Relaxed point defects in Zn3As2O6 (Pbam)

Each is one defect in a periodic cell, named by the atoms that it adds and removes. Nearby atoms may have rearranged, and its site needn't be the most stable one. Unless it was free, the lattice is the bulk crystal's, which may come from another functional.

Al in place of one Zn atom (AlAs16O48Zn23, charge +1), loosely relaxed in r2SCAN:
88
Lattice="-6.1377 0 7.8166 6.1377 0 7.8166 0 14.3777 0" pbc="T T T"
O -0.555 8.68 1.341
O 0.566 5.706 1.365
Zn 0.382 10.389 1.619
Zn -0.382 4.034 1.737
Zn -0.002 7.223 2.469
O -0.96 11.529 2.476
O 1.154 3.036 2.592
O -2.072 4.205 2.665
O 2.019 0.875 3.947
As 0.577 1.879 3.907
As -2.49 5.377 3.95
O -0.965 6.269 3.925
O 1.072 8.031 3.903
As 2.542 9.027 3.873
As -0.496 12.547 3.862
O -1.94 13.577 3.889
O -4.037 10.055 5.205
O 2.11 10.101 5.225
O -0.955 11.48 5.212
O 0.915 2.86 5.341
O 3.978 4.31 5.33
Zn 3.115 0.018 5.384
O -2.158 4.379 5.399
Zn 0.064 7.176 5.37
Zn -2.995 14.363 5.352
Zn 0.387 10.373 6.106
Zn -2.682 11.163 6.068
Zn 3.458 11.202 6.11
Zn -3.474 3.163 6.161
Zn 2.636 3.182 6.233
Zn -0.422 4.022 6.216
O -3.586 12.873 6.413
O -2.47 1.496 6.481
O 3.675 1.536 6.453
O 0.608 5.668 6.468
O -0.502 8.663 6.47
O 2.575 12.911 6.495
O -5.138 11.23 7.749
As -4.771 12.968 7.741
As -4.408 5.783 7.848
As -1.708 8.596 7.787
As 4.448 8.569 7.781
O -2.078 10.334 7.761
O 4.081 10.31 7.769
O 0.996 11.241 7.779
As 1.37 12.978 7.812
As -1.447 1.417 7.92
As 4.766 1.394 7.861
O -1.014 3.137 7.911
O 5.185 3.135 7.897
O 2.065 4.043 7.914
As 1.678 5.788 7.89
O -3.951 4.009 7.976
O -3.627 12.905 9.121
O 3.555 1.473 9.159
O -2.762 1.622 9.19
O 0.439 5.705 9.173
O -0.61 8.711 9.192
O 2.477 12.853 9.209
Zn -2.687 11.199 9.441
Al -3.461 3.229 9.513
Zn 0.38 10.393 9.465
Zn 3.449 11.158 9.455
Zn 2.67 3.158 9.586
Zn -0.4 4.008 9.592
Zn -0.064 7.223 10.279
O 2.11 9.988 10.287
O -4.03 10.056 10.3
O -0.963 11.551 10.297
Zn 3.074 14.341 10.28
Zn -3.166 14.354 10.286
O -2.243 4.197 10.383
O 0.942 2.927 10.479
O -1.017 6.21 11.719
O 1.027 7.995 11.717
As 2.521 8.96 11.682
As -0.552 12.588 11.684
O -2.051 13.551 11.699
O 2.107 0.901 11.751
As 0.572 1.77 11.789
As -2.558 5.365 11.786
O -0.964 11.498 13.035
O 0.93 2.793 13.212
Zn 0.048 7.112 13.175
Zn 0.375 10.348 13.89
Zn -0.431 3.959 13.991
O 0.629 5.599 14.283
O -0.508 8.625 14.256

Al in place of one Zn atom (AlAs16O48Zn23, charge -1), loosely relaxed in r2SCAN:
88
Lattice="-6.1377 0 7.8166 6.1377 0 7.8166 0 14.3777 0" pbc="T T T"
O 0.535 5.669 1.299
O -0.595 8.657 1.358
Zn -0.407 3.993 1.679
Zn 0.349 10.341 1.653
Zn -0.018 7.151 2.425
O 1.061 2.891 2.521
O -1.002 11.482 2.523
O 1.932 0.76 3.908
As 0.516 1.825 3.908
As -2.523 5.303 3.92
O -1.034 6.272 3.876
O 0.969 8.079 3.876
As 2.498 8.965 3.875
As -0.568 12.556 3.876
O -2.052 13.532 3.889
O -4.045 10.052 5.242
O 2.105 10.06 5.239
O 0.966 2.808 5.287
O -2.084 4.271 5.315
Zn 0.004 7.145 5.326
O -0.967 11.502 5.261
Zn -3.066 0.027 5.357
Zn 3.06 0.033 5.373
Zn 2.9 3.391 5.788
Zn -3.51 3.224 6.145
O 4.565 5.814 6.102
Zn 0.383 10.354 6.11
Zn -2.698 11.162 6.103
Zn 3.45 11.177 6.12
Zn -0.347 3.933 6.238
O 3.63 1.583 6.362
O -4.972 5.67 6.433
O 0.548 5.661 6.402
O -3.623 12.874 6.421
O -2.517 1.517 6.472
O -0.525 8.653 6.452
O 2.529 12.887 6.473
As 4.732 1.426 7.749
O 2.175 4.057 7.659
As 1.737 5.78 7.741
O 5.209 3.138 7.806
As 4.417 8.55 7.776
As -1.709 8.554 7.782
O -2.073 10.304 7.787
O 4.052 10.318 7.792
O -5.156 11.21 7.789
O 0.976 11.211 7.811
As -4.781 12.945 7.778
As 1.355 12.954 7.823
As -1.441 1.429 7.893
O -0.985 3.122 7.931
O -3.944 3.907 8.007
As -4.197 5.72 7.994
O 3.537 1.498 9.089
O 0.586 5.665 9.1
O -3.613 12.866 9.131
O -2.768 1.542 9.166
O -0.615 8.609 9.193
O 2.484 12.866 9.203
Zn 2.6 3.22 9.381
Zn 0.343 10.304 9.484
Zn 3.405 11.133 9.478
Zn -2.696 11.158 9.464
Al -3.481 3.141 9.556
Zn -0.525 4.184 9.812
Zn 3.038 0.041 10.265
Zn -0.04 7.077 10.303
O -4.045 10.041 10.317
O 2.069 9.983 10.334
O -0.978 11.488 10.338
Zn -3.15 14.338 10.28
O 0.937 2.954 10.398
O -2.359 4.121 10.379
O 4.018 4.207 10.381
O -0.685 5.705 11.566
As 2.406 8.904 11.726
As -0.564 12.567 11.699
O -2.064 13.52 11.71
O 2.036 0.928 11.753
As 0.526 1.891 11.759
O 0.85 8.071 11.77
As -2.411 5.327 12.244
O -0.959 11.512 13.079
O 0.877 2.95 13.159
Zn -0.063 6.955 13.248
Zn 0.361 10.317 13.923
Zn -0.374 4.268 14.063
O -0.523 8.634 14.285

Al in place of one Zn atom (AlAs16O48Zn23, atomic moments summing to 0.5 μB), loosely relaxed in r2SCAN:
88
Lattice="-6.1377 0 7.8166 6.1377 0 7.8166 0 14.3777 0" pbc="T T T"
O 0.495 5.701 1.342
O -0.584 8.681 1.359
Zn -0.399 3.998 1.699
Zn 0.398 10.352 1.659
O 1.122 2.978 2.535
Zn -0.051 7.196 2.471
O -0.943 11.509 2.508
O 2.007 0.858 3.931
As 0.567 1.867 3.875
As -2.529 5.349 3.931
O -1.016 6.269 3.927
O 0.982 8.084 3.902
As 2.526 8.957 3.877
As -0.52 12.563 3.881
O -2.004 13.529 3.895
O 2.143 10.05 5.236
O -4.002 10.069 5.247
O 0.918 2.858 5.294
O 3.996 4.299 5.316
O -0.923 11.499 5.253
Zn -3.066 14.356 5.344
Zn 3.107 0.016 5.358
O -2.161 4.344 5.364
Zn 0.041 7.156 5.375
Zn 0.423 10.35 6.108
Zn -2.645 11.169 6.116
Zn 3.485 11.179 6.082
Zn -3.489 3.163 6.166
Zn 2.658 3.202 6.154
Zn -0.43 3.975 6.2
O -2.5 1.479 6.448
O -3.596 12.863 6.439
O 2.555 12.877 6.427
O 3.629 1.512 6.455
O 0.526 5.659 6.489
O -0.518 8.669 6.463
As 4.769 1.392 7.823
O 5.193 3.121 7.846
As -1.677 8.589 7.817
As 4.448 8.572 7.773
O -2.056 10.329 7.804
O 4.074 10.318 7.766
O -5.132 11.227 7.8
O 1.007 11.235 7.785
As -4.755 12.96 7.79
As 1.399 12.967 7.781
As -1.48 1.396 7.897
O -0.971 3.075 7.868
O 2.083 4.035 7.851
As -4.403 5.763 7.888
As 1.676 5.77 7.856
O -3.992 3.985 7.971
O -2.807 1.61 9.141
O 3.595 1.484 9.163
O 0.509 5.661 9.2
O -0.543 8.685 9.192
O -3.6 12.888 9.154
O 2.533 12.873 9.155
Al -3.446 3.246 9.53
Zn 2.638 3.159 9.529
Zn 0.406 10.383 9.474
Zn -2.669 11.177 9.486
Zn 3.475 11.168 9.457
Zn -0.51 4.033 9.633
Zn -3.15 0.009 10.271
O -2.263 4.179 10.316
Zn -0.008 7.174 10.291
O -4.016 10.044 10.327
O 2.129 10.053 10.329
O -0.939 11.53 10.325
Zn 3.066 14.358 10.271
O 0.923 2.907 10.42
O 4.045 4.202 10.444
O 2.052 0.873 11.728
O 1.073 8.038 11.721
As 2.557 8.995 11.702
As -0.532 12.602 11.685
O -2.037 13.548 11.683
As 0.537 1.8 11.755
O -0.947 6.273 11.765
As -2.615 5.726 12.133
O -0.924 11.538 13.062
O 0.93 2.827 13.164
Zn 0.071 7.153 13.194
Zn -0.427 4.021 13.946
Zn 0.408 10.38 13.923
O 0.685 5.624 14.278
O -0.472 8.665 14.284
